Relaxed structures from a DFT study of Hf(OtBu)4 adsorbed on TiN(111), with a full layer of NH in the places of the next N

They can include metastable forms and reference structures, such as a clean host or a free molecule. Learned potentials proposed many of the starting structures, and made any amorphous part.

A slab (C16H55HfN76O23Ti76), relaxed in r2SCAN+rVV10 with the first 76 atoms held:
247
Lattice="13.0203 0 0 -6.5102 11.2759 0 0 0 34" pbc="T T F"
O 1.713 0.198 5
O 6.853 0.791 5
O 11.992 1.385 5
O 4.112 1.978 5
O 9.251 2.572 5
O 1.371 3.165 5
O 6.51 3.759 5
O -1.371 4.352 5
O 3.769 4.946 5
O 8.909 5.539 5
O 1.028 6.133 5
O 6.168 6.726 5
O -1.713 7.319 5
O 3.426 7.913 5
O -4.454 8.506 5
O 0.685 9.1 5
O 5.825 9.693 5
O -2.056 10.287 5
O 3.084 10.88 5
Ti 3.426 0.396 5.95
Ti 8.566 0.989 5.95
Ti 0.685 1.583 5.95
Ti 5.825 2.176 5.95
Ti 10.964 2.769 5.95
Ti 3.084 3.363 5.95
Ti 8.223 3.957 5.95
Ti 0.343 4.55 5.95
Ti 5.482 5.143 5.95
Ti -2.398 5.737 5.95
Ti 2.741 6.33 5.95
Ti 7.881 6.924 5.95
Ti 0 7.517 5.95
Ti 5.14 8.111 5.95
Ti -2.741 8.704 5.95
Ti 2.398 9.298 5.95
Ti -5.482 9.891 5.95
Ti -0.343 10.485 5.95
Ti 4.797 11.078 5.95
N 0 0 7.17
N 5.14 0.594 7.17
N 10.279 1.187 7.17
N 2.398 1.78 7.17
N 7.538 2.374 7.17
N -0.343 2.967 7.17
N 4.797 3.561 7.17
N 9.937 4.154 7.17
N 2.056 4.748 7.17
N 7.195 5.341 7.17
N -0.685 5.935 7.17
N 4.454 6.528 7.17
N -3.426 7.122 7.17
N 1.713 7.715 7.17
N 6.853 8.309 7.17
N -1.028 8.902 7.17
N 4.112 9.495 7.17
N -3.769 10.089 7.17
N 1.371 10.682 7.17
Ti 1.713 0.198 8.389
Ti 6.853 0.791 8.389
Ti 11.992 1.385 8.389
Ti 4.112 1.978 8.389
Ti 9.251 2.572 8.389
Ti 1.371 3.165 8.389
Ti 6.51 3.759 8.389
Ti -1.371 4.352 8.389
Ti 3.769 4.946 8.389
Ti 8.909 5.539 8.389
Ti 1.028 6.133 8.389
Ti 6.168 6.726 8.389
Ti -1.713 7.319 8.389
Ti 3.426 7.913 8.389
Ti -4.454 8.506 8.389
Ti 0.685 9.1 8.389
Ti 5.825 9.693 8.389
Ti -2.056 10.287 8.389
Ti 3.084 10.88 8.389
N 3.427 0.395 9.61
N 8.566 0.989 9.61
N 0.686 1.583 9.609
N 5.825 2.175 9.61
N 10.965 2.771 9.61
N 3.084 3.363 9.608
N 8.225 3.957 9.609
N 0.342 4.551 9.61
N 5.484 5.144 9.608
N -2.397 5.737 9.61
N 2.742 6.332 9.608
N 7.882 6.924 9.61
N 0 7.518 9.61
N 5.142 8.111 9.61
N -2.74 8.704 9.611
N 2.399 9.298 9.609
N -5.482 9.891 9.61
N -0.342 10.486 9.61
N 4.799 11.078 9.61
Ti 0.004 0.001 10.838
Ti 5.142 0.593 10.833
Ti 10.282 1.188 10.824
Ti 2.4 1.781 10.83
Ti 7.538 2.373 10.83
Ti -0.34 2.97 10.831
Ti 4.799 3.563 10.827
Ti 9.938 4.157 10.838
Ti 2.059 4.747 10.827
Ti 7.199 5.341 10.831
Ti -0.684 5.936 10.833
Ti 4.456 6.528 10.827
Ti -3.424 7.119 10.832
Ti 1.715 7.716 10.831
Ti 6.856 8.309 10.833
Ti -1.024 8.904 10.831
Ti 4.116 9.495 10.83
Ti -3.769 10.091 10.832
Ti 1.372 10.682 10.838
N 11.992 1.386 12.047
N 4.113 1.978 12.047
N 9.252 2.57 12.047
N 1.37 3.167 12.048
N 6.51 3.757 12.048
N 3.77 4.946 12.045
N 1.028 6.133 12.048
N 6.169 6.727 12.048
N 3.43 7.914 12.048
N 3.087 10.881 12.047
N 1.713 0.196 12.056
N 6.85 0.792 12.054
N -1.368 4.355 12.054
N 8.912 5.54 12.056
N -1.712 7.318 12.05
N -4.455 8.507 12.051
N 0.685 9.102 12.056
N 5.828 9.691 12.054
N -2.053 10.289 12.051
Ti 3.419 0.394 13.283
Ti 8.569 0.997 13.276
Ti 0.689 1.584 13.281
Ti 5.825 2.175 13.287
Ti 10.972 2.765 13.276
Ti 3.086 3.367 13.272
Ti 8.223 3.959 13.281
Ti 0.343 4.553 13.287
Ti 5.48 5.143 13.272
Ti -2.395 5.736 13.301
Ti 2.745 6.328 13.272
Ti 7.89 6.918 13.283
Ti 0.003 7.527 13.283
Ti 5.143 8.111 13.287
Ti -2.74 8.705 13.267
Ti 2.4 9.296 13.282
Ti -5.483 9.89 13.302
Ti -0.342 10.488 13.301
Ti 4.791 11.077 13.276
N 13.015 0.004 14.347
N 2.402 1.787 14.348
N 9.937 4.147 14.347
N 7.19 5.339 14.348
N 1.719 7.711 14.347
N 1.378 10.686 14.346
N 5.135 0.595 14.359
N 10.28 1.187 14.356
N 7.541 2.377 14.356
N -0.34 2.965 14.357
N 4.796 3.561 14.352
N 2.058 4.749 14.353
N -0.679 5.939 14.359
N 4.456 6.526 14.352
N -3.422 7.125 14.36
N 6.855 8.303 14.359
N -1.031 8.903 14.36
N 4.11 9.496 14.357
N -3.766 10.085 14.36
H 12.962 0.049 15.357
H 5.046 0.599 15.369
H 10.284 1.186 15.371
H 2.423 1.846 15.359
H 7.535 2.372 15.371
H -0.335 2.972 15.371
H 4.795 3.565 15.367
H 9.928 4.071 15.356
H 2.068 4.749 15.367
H 7.133 5.323 15.359
H -0.625 6.016 15.369
H 4.457 6.518 15.367
H -3.38 7.183 15.373
H 1.765 7.663 15.359
H 6.899 8.218 15.368
H -1.094 8.904 15.374
H 4.121 9.488 15.371
H -3.732 10.022 15.373
H 1.453 10.711 15.356
H 1.748 0.26 16.508
H 8.851 5.539 16.503
H 0.739 9.053 16.513
H 6.497 0.173 16.718
H -1.725 4.98 16.718
H 6.565 9.687 16.724
C 1.563 0.539 17.547
C 8.7 5.244 17.543
H 0.779 1.302 17.565
H 8.422 4.186 17.564
C 1.076 9.081 17.55
H 2.127 9.382 17.565
C 6.806 0.181 17.765
H 7.829 0.565 17.817
H -2.067 3.634 17.816
C -1.877 4.71 17.764
C 6.404 9.954 17.77
H 5.562 10.649 17.821
H 2.479 0.972 17.959
H 7.874 5.83 17.954
H 0.996 8.074 17.968
H 6.152 0.859 18.318
H -0.962 4.93 18.319
C -3.048 5.498 18.345
O -2.741 6.878 18.254
H 6.144 9.05 18.326
O -4.304 9.637 18.262
O -1.133 9.613 18.261
C 0.212 10.05 18.351
C -5.354 10.585 18.351
Hf -2.725 8.708 18.875
C 9.761 5.139 19.813
C 0.628 10.055 19.818
C -5.562 10.947 19.818
H 0.134 0.389 19.932
H 9.538 4.076 19.928
H 1.658 10.401 19.932
H 1.859 0.113 20.228
H 8.927 5.714 20.222
H 0.555 9.047 20.231
H -2.362 5.372 20.391
H -5.803 10.052 20.397
H -0.027 10.713 20.394
O -2.725 8.704 20.783
C -2.721 8.702 22.199
H -3.907 6.902 22.335
H -1.389 7.005 22.274
H 8.164 8.398 22.285
H -0.569 8.575 22.329
H -3.685 10.63 22.338
H -1.915 10.703 22.282
C -3.949 7.937 22.68
C -1.442 8.019 22.673
C -2.767 10.149 22.68
H -4.005 7.937 23.77
H -1.412 7.966 23.763
H -2.735 10.197 23.77

A slab (C16H55HfN76O23Ti76), relaxed in r2SCAN+rVV10 with the first 76 atoms held:
247
Lattice="13.0203 0 0 -6.5102 11.2759 0 0 0 34" pbc="T T F"
O 1.713 0.198 5
O 6.853 0.791 5
O 11.992 1.385 5
O 4.112 1.978 5
O 9.251 2.572 5
O 1.371 3.165 5
O 6.51 3.759 5
O -1.371 4.352 5
O 3.769 4.946 5
O 8.909 5.539 5
O 1.028 6.133 5
O 6.168 6.726 5
O -1.713 7.319 5
O 3.426 7.913 5
O -4.454 8.506 5
O 0.685 9.1 5
O 5.825 9.693 5
O -2.056 10.287 5
O 3.084 10.88 5
Ti 3.426 0.396 5.95
Ti 8.566 0.989 5.95
Ti 0.685 1.583 5.95
Ti 5.825 2.176 5.95
Ti 10.964 2.769 5.95
Ti 3.084 3.363 5.95
Ti 8.223 3.957 5.95
Ti 0.343 4.55 5.95
Ti 5.482 5.143 5.95
Ti -2.398 5.737 5.95
Ti 2.741 6.33 5.95
Ti 7.881 6.924 5.95
Ti 0 7.517 5.95
Ti 5.14 8.111 5.95
Ti -2.741 8.704 5.95
Ti 2.398 9.298 5.95
Ti -5.482 9.891 5.95
Ti -0.343 10.485 5.95
Ti 4.797 11.078 5.95
N 0 0 7.17
N 5.14 0.594 7.17
N 10.279 1.187 7.17
N 2.398 1.78 7.17
N 7.538 2.374 7.17
N -0.343 2.967 7.17
N 4.797 3.561 7.17
N 9.937 4.154 7.17
N 2.056 4.748 7.17
N 7.195 5.341 7.17
N -0.685 5.935 7.17
N 4.454 6.528 7.17
N -3.426 7.122 7.17
N 1.713 7.715 7.17
N 6.853 8.309 7.17
N -1.028 8.902 7.17
N 4.112 9.495 7.17
N -3.769 10.089 7.17
N 1.371 10.682 7.17
Ti 1.713 0.198 8.389
Ti 6.853 0.791 8.389
Ti 11.992 1.385 8.389
Ti 4.112 1.978 8.389
Ti 9.251 2.572 8.389
Ti 1.371 3.165 8.389
Ti 6.51 3.759 8.389
Ti -1.371 4.352 8.389
Ti 3.769 4.946 8.389
Ti 8.909 5.539 8.389
Ti 1.028 6.133 8.389
Ti 6.168 6.726 8.389
Ti -1.713 7.319 8.389
Ti 3.426 7.913 8.389
Ti -4.454 8.506 8.389
Ti 0.685 9.1 8.389
Ti 5.825 9.693 8.389
Ti -2.056 10.287 8.389
Ti 3.084 10.88 8.389
N 3.428 0.396 9.609
N 8.566 0.989 9.61
N 0.686 1.584 9.608
N 5.825 2.176 9.609
N 10.964 2.771 9.609
N 3.084 3.364 9.61
N 8.225 3.957 9.609
N 0.343 4.551 9.61
N 5.483 5.144 9.61
N -2.398 5.737 9.61
N 2.742 6.33 9.61
N 7.883 6.924 9.61
N 0.001 7.518 9.611
N 5.14 8.11 9.609
N -2.74 8.704 9.61
N 2.399 9.297 9.61
N -5.481 9.891 9.608
N -0.342 10.485 9.61
N 4.797 11.078 9.608
Ti 0.002 0.001 10.827
Ti 5.142 0.59 10.836
Ti 10.28 1.187 10.826
Ti 2.401 1.781 10.826
Ti 7.539 2.374 10.83
Ti -0.342 2.967 10.831
Ti 4.798 3.562 10.831
Ti 9.941 4.157 10.836
Ti 2.058 4.749 10.834
Ti 7.199 5.341 10.831
Ti -0.685 5.934 10.831
Ti 4.453 6.53 10.837
Ti -3.423 7.122 10.834
Ti 1.717 7.714 10.831
Ti 6.855 8.308 10.826
Ti -1.026 8.905 10.831
Ti 4.115 9.495 10.831
Ti -3.767 10.091 10.831
Ti 1.372 10.682 10.834
N 1.714 0.199 12.045
N 11.992 1.385 12.045
N 4.109 1.98 12.047
N 9.252 2.568 12.047
N 1.371 3.165 12.047
N 6.511 3.759 12.047
N 6.172 6.728 12.047
N -4.454 8.506 12.048
N 5.827 9.692 12.045
N 3.084 10.88 12.048
N 6.855 0.789 12.055
N -1.371 4.355 12.055
N 3.767 4.945 12.055
N 8.911 5.542 12.055
N 1.03 6.131 12.05
N -1.714 7.319 12.05
N 3.426 7.911 12.055
N 0.686 9.101 12.05
N -2.052 10.287 12.055
Ti 3.424 0.397 13.278
Ti 8.566 0.988 13.29
Ti 0.69 1.58 13.273
Ti 5.83 2.179 13.274
Ti 10.967 2.766 13.279
Ti 3.084 3.364 13.289
Ti 8.22 3.959 13.275
Ti 0.332 4.551 13.282
Ti 5.484 5.138 13.275
Ti -2.4 5.738 13.302
Ti 2.743 6.328 13.301
Ti 7.883 6.925 13.289
Ti 0.001 7.518 13.268
Ti 5.143 8.113 13.28
Ti -2.734 8.714 13.282
Ti 2.405 9.288 13.282
Ti -5.486 9.89 13.273
Ti -0.34 10.487 13.302
Ti 4.799 11.083 13.273
N 0.001 0 14.349
N 5.137 0.601 14.345
N -0.339 2.962 14.347
N 9.933 4.147 14.346
N 4.463 6.527 14.346
N 4.116 9.5 14.347
N -3.774 10.089 14.347
N 10.282 1.186 14.358
N 2.398 1.779 14.358
N 7.54 2.376 14.354
N 4.8 3.558 14.354
N 2.049 4.744 14.357
N 7.193 5.34 14.354
N -0.684 5.938 14.36
N -3.424 7.129 14.357
N 1.711 7.713 14.36
N 6.853 8.31 14.358
N -1.024 8.9 14.36
N 1.377 10.678 14.357
H 5.099 0.675 15.354
H 10.292 1.179 15.373
H 2.393 1.773 15.373
H 7.538 2.374 15.369
H -0.309 2.911 15.359
H 4.805 3.561 15.369
H 9.895 4.073 15.355
H 1.946 4.715 15.365
H 7.2 5.335 15.369
H -0.669 6.005 15.374
H 4.55 6.522 15.354
H -3.39 7.231 15.366
H 1.652 7.689 15.374
H 6.858 8.318 15.373
H -0.97 8.856 15.374
H 4.15 9.547 15.359
H -3.829 10.089 15.359
H 1.454 10.596 15.365
H -6.506 11.274 15.364
H -1.349 4.312 16.533
H 3.477 7.943 16.527
H -2.096 10.312 16.516
H 6.673 0.163 16.615
H 3.291 5.432 16.618
H 9.572 5.702 16.624
H 3.754 0.279 17.593
H 10.935 3.128 17.627
C -1.496 4.048 17.582
C 3.79 7.941 17.573
H 4.881 7.871 17.607
C -2.257 10.582 17.561
C 6.522 0.377 17.674
C 3.546 5.444 17.678
C 9.461 5.475 17.685
H 6.105 1.384 17.764
H 8.798 4.611 17.784
H 4.624 5.285 17.772
H -0.518 3.858 18.032
H 3.487 8.888 18.027
H -2.917 9.837 18.014
H 7.492 0.357 18.176
H 3.029 4.62 18.174
H 8.993 6.33 18.179
O -1.395 6.351 18.18
O 1.732 6.912 18.183
O -0.32 9.343 18.178
C -2.197 5.189 18.311
C 3.138 6.774 18.306
C -0.923 10.621 18.298
Hf 0.006 7.538 18.791
C -2.353 4.869 19.794
C 3.502 6.793 19.787
C -1.132 10.924 19.778
H 4.906 0.624 19.915
H 10.059 3.974 19.94
H 4.581 6.696 19.927
H -1.373 4.699 20.247
H 3.177 7.732 20.242
H -1.771 10.163 20.231
H -2.832 5.703 20.31
H 3.008 5.968 20.306
H -0.173 10.926 20.3
O 0.004 7.541 20.699
C 0.008 7.552 22.114
H 1.461 5.958 22.224
H -2.099 7.094 22.224
H 1.982 8.425 22.22
H -1.732 8.828 22.229
H 0.663 9.608 22.198
H -0.225 5.409 22.25
C 0.462 6.18 22.603
C -1.408 7.853 22.595
C 0.975 8.636 22.582
H 0.488 6.146 23.694
H -1.455 7.861 23.686
H 1.004 8.686 23.672

The free adsorbate (C16H36HfO4), relaxed in r2SCAN+rVV10:
57
C16H36HfO4
Hf 0.072 -0.02 0.099
C -3.446 1.055 -1.732
C -2.451 1.858 -0.899
C -3.159 2.57 0.249
C -1.695 2.857 -1.77
O -1.519 0.955 -0.344
H -4.193 1.708 -2.188
H -2.922 0.518 -2.525
H -3.957 0.326 -1.103
H -3.656 1.84 0.89
H -3.907 3.271 -0.126
H -2.435 3.122 0.851
H -0.951 3.386 -1.171
H -2.374 3.589 -2.211
H -1.176 2.333 -2.576
C -1.121 -1.033 3.813
C -0.046 -0.035 3.393
C 1.263 -0.308 4.128
C -0.517 1.397 3.638
O 0.189 -0.196 2.01
H -0.795 -2.05 3.587
H -1.328 -0.962 4.882
H -2.046 -0.837 3.266
H 1.139 -0.19 5.206
H 1.599 -1.326 3.924
H 2.034 0.385 3.787
H 0.249 2.103 3.311
H -1.431 1.59 3.071
H -0.72 1.57 4.696
C -0.609 -3.956 -0.034
C -0.281 -3.042 -1.212
C 0.952 -3.543 -1.957
C -1.474 -2.926 -2.156
O 0.007 -1.757 -0.707
H -0.828 -4.97 -0.372
H 0.237 -3.992 0.654
H -1.476 -3.573 0.507
H 1.804 -3.597 -1.277
H 1.203 -2.858 -2.769
H 0.78 -4.535 -2.378
H -1.742 -3.899 -2.573
H -2.336 -2.526 -1.621
H -1.234 -2.249 -2.978
C 2.673 2.494 -2.009
C 2.833 1.206 -1.207
C 3.895 1.371 -0.125
C 3.175 0.038 -2.127
O 1.601 0.931 -0.574
H 3.604 2.757 -2.517
H 1.89 2.373 -2.759
H 2.393 3.315 -1.347
H 4.871 1.593 -0.561
H 3.977 0.455 0.463
H 3.62 2.186 0.546
H 4.125 0.205 -2.64
H 2.392 -0.089 -2.877
H 3.249 -0.886 -1.549

A slab (C16H55HfN76O23Ti76), relaxed in rev-vdW-DF2 with the first 76 atoms held:
247
Lattice="13.0385 0 0 -6.5193 11.2917 0 0 0 34.0476" pbc="T T F"
O 1.715 0.198 5.007
O 6.863 0.792 5.007
O 12.009 1.387 5.007
O 4.118 1.981 5.007
O 9.264 2.576 5.007
O 1.373 3.169 5.007
O 6.519 3.764 5.007
O -1.373 4.358 5.007
O 3.774 4.953 5.007
O 8.921 5.547 5.007
O 1.029 6.142 5.007
O 6.177 6.735 5.007
O -1.715 7.329 5.007
O 3.431 7.924 5.007
O -4.46 8.518 5.007
O 0.686 9.113 5.007
O 5.833 9.707 5.007
O -2.059 10.301 5.007
O 3.088 10.895 5.007
Ti 3.431 0.397 5.958
Ti 8.578 0.99 5.958
Ti 0.686 1.585 5.958
Ti 5.833 2.179 5.958
Ti 10.979 2.773 5.958
Ti 3.088 3.368 5.958
Ti 8.234 3.962 5.958
Ti 0.344 4.556 5.958
Ti 5.49 5.15 5.958
Ti -2.401 5.745 5.958
Ti 2.745 6.339 5.958
Ti 7.892 6.934 5.958
Ti 0 7.527 5.958
Ti 5.147 8.122 5.958
Ti -2.745 8.716 5.958
Ti 2.401 9.311 5.958
Ti -5.49 9.905 5.958
Ti -0.344 10.5 5.958
Ti 4.804 11.094 5.958
N 0 0 7.18
N 5.147 0.595 7.18
N 10.293 1.189 7.18
N 2.401 1.782 7.18
N 7.549 2.377 7.18
N -0.344 2.971 7.18
N 4.804 3.566 7.18
N 9.951 4.16 7.18
N 2.059 4.755 7.18
N 7.205 5.348 7.18
N -0.686 5.943 7.18
N 4.46 6.537 7.18
N -3.431 7.132 7.18
N 1.715 7.726 7.18
N 6.863 8.321 7.18
N -1.029 8.915 7.18
N 4.118 9.508 7.18
N -3.774 10.103 7.18
N 1.373 10.697 7.18
Ti 1.715 0.198 8.401
Ti 6.863 0.792 8.401
Ti 12.009 1.387 8.401
Ti 4.118 1.981 8.401
Ti 9.264 2.576 8.401
Ti 1.373 3.169 8.401
Ti 6.519 3.764 8.401
Ti -1.373 4.358 8.401
Ti 3.774 4.953 8.401
Ti 8.921 5.547 8.401
Ti 1.029 6.142 8.401
Ti 6.177 6.735 8.401
Ti -1.715 7.329 8.401
Ti 3.431 7.924 8.401
Ti -4.46 8.518 8.401
Ti 0.686 9.113 8.401
Ti 5.833 9.707 8.401
Ti -2.059 10.301 8.401
Ti 3.088 10.895 8.401
N 3.432 0.396 9.623
N 8.578 0.99 9.623
N 0.686 1.585 9.623
N 5.834 2.179 9.623
N 10.98 2.775 9.623
N 3.088 3.367 9.621
N 8.236 3.962 9.623
N 0.343 4.557 9.623
N 5.491 5.151 9.621
N -2.401 5.745 9.623
N 2.745 6.34 9.621
N 7.893 6.934 9.623
N 0 7.528 9.623
N 5.148 8.123 9.623
N -2.744 8.717 9.624
N 2.402 9.311 9.623
N -5.49 9.905 9.623
N -0.343 10.5 9.623
N 4.805 11.094 9.623
Ti 5.148 0.594 10.849
Ti 10.295 1.189 10.843
Ti 2.403 1.783 10.847
Ti 7.548 2.377 10.847
Ti -0.342 2.974 10.847
Ti 4.805 3.567 10.844
Ti 2.061 4.754 10.844
Ti 7.208 5.349 10.847
Ti -0.685 5.944 10.849
Ti 4.461 6.538 10.844
Ti -3.43 7.13 10.848
Ti 1.717 7.727 10.847
Ti 6.865 8.321 10.849
Ti -1.026 8.916 10.848
Ti 4.12 9.508 10.846
Ti -3.775 10.105 10.848
Ti 0.002 0.001 10.853
Ti 9.951 4.162 10.853
Ti 1.374 10.697 10.853
N 1.715 0.197 12.071
N 6.86 0.793 12.07
N 12.009 1.388 12.065
N 4.118 1.981 12.064
N 9.264 2.574 12.065
N 1.372 3.171 12.064
N 6.519 3.762 12.064
N -1.371 4.361 12.07
N 3.775 4.953 12.061
N 8.924 5.547 12.071
N 1.029 6.141 12.064
N 6.177 6.736 12.064
N -1.714 7.328 12.067
N 3.434 7.925 12.064
N -4.462 8.519 12.067
N 0.685 9.114 12.071
N 5.835 9.705 12.07
N -2.057 10.303 12.066
N 3.09 10.896 12.064
Ti 3.424 0.394 13.298
Ti 8.58 0.997 13.294
Ti 0.689 1.586 13.297
Ti 5.833 2.179 13.301
Ti 10.986 2.77 13.295
Ti 3.09 3.371 13.288
Ti 8.235 3.964 13.297
Ti 0.345 4.558 13.3
Ti 5.488 5.151 13.289
Ti -2.398 5.745 13.313
Ti 2.748 6.337 13.288
Ti 7.899 6.928 13.299
Ti 0.003 7.536 13.299
Ti 5.149 8.121 13.301
Ti -2.744 8.717 13.284
Ti 2.402 9.309 13.297
Ti -5.49 9.903 13.314
Ti -0.343 10.502 13.313
Ti 4.799 11.092 13.294
N 13.035 0.002 14.374
N 5.142 0.596 14.384
N 10.294 1.188 14.384
N 2.404 1.788 14.373
N 7.551 2.38 14.383
N -0.341 2.969 14.383
N 4.803 3.566 14.379
N 9.951 4.155 14.375
N 2.061 4.755 14.379
N 7.201 5.347 14.374
N -0.681 5.947 14.384
N 4.462 6.536 14.379
N -3.428 7.135 14.385
N 1.72 7.722 14.374
N 6.864 8.315 14.384
N -1.032 8.915 14.385
N 4.115 9.508 14.383
N -3.772 10.1 14.385
N 1.378 10.7 14.374
H 12.996 0.036 15.395
H 5.075 0.608 15.405
H 10.296 1.187 15.408
H 2.425 1.841 15.394
H 7.545 2.379 15.407
H -0.333 2.975 15.407
H 4.801 3.571 15.403
H 9.944 4.102 15.396
H 2.071 4.755 15.403
H 7.149 5.333 15.395
H -0.63 5.997 15.405
H 4.461 6.527 15.403
H -3.397 7.186 15.408
H 1.76 7.68 15.395
H 6.889 8.246 15.405
H -1.089 8.911 15.408
H 4.122 9.5 15.407
H -3.738 10.05 15.408
H 1.431 10.714 15.394
H 1.802 0.302 16.659
H 8.789 5.598 16.671
H 0.717 8.988 16.666
H 6.45 0.094 16.844
H 6.662 9.696 16.849
H -1.78 5.099 16.851
C 1.566 0.601 17.691
H 0.76 1.351 17.66
H 8.395 4.183 17.686
C 8.65 5.255 17.706
C 1.089 9.042 17.7
H 2.146 9.352 17.673
C 6.808 0.133 17.883
H 7.836 0.531 17.879
H -2.085 3.682 17.893
C -1.923 4.773 17.892
C 6.446 9.989 17.886
H 5.579 10.67 17.88
H 2.461 1.067 18.133
H 7.805 5.807 18.147
H 1.03 8.036 18.145
H 6.167 0.825 18.449
H -1.003 4.99 18.457
C -3.114 5.506 18.516
O -2.84 6.902 18.485
H 6.179 9.087 18.458
O -1.106 9.576 18.485
O -4.29 9.739 18.486
C 0.242 10.027 18.51
C -5.367 10.667 18.509
Hf -2.745 8.739 19.097
H 0.039 0.488 20.018
H 9.516 3.997 20.037
C 9.732 5.074 19.973
C 0.718 10.078 19.965
H 1.762 10.422 20.024
C -5.651 11.058 19.961
H 1.76 0.226 20.413
H 8.894 5.624 20.426
H 0.655 9.078 20.421
H 7.118 10.168 20.55
H 0.089 10.767 20.548
H -2.397 5.283 20.555
O -2.745 8.739 21.013
C -2.749 8.754 22.433
H 8.732 7.245 22.547
H -0.663 8.161 22.548
H -4.911 8.925 22.534
H -1.521 10.542 22.526
H -3.278 10.858 22.513
H -1.815 6.798 22.563
C -1.638 7.821 22.925
C -4.118 8.265 22.914
C -2.494 10.19 22.898
H -1.6 7.801 24.024
H -4.169 8.256 24.012
H -2.49 10.254 23.997
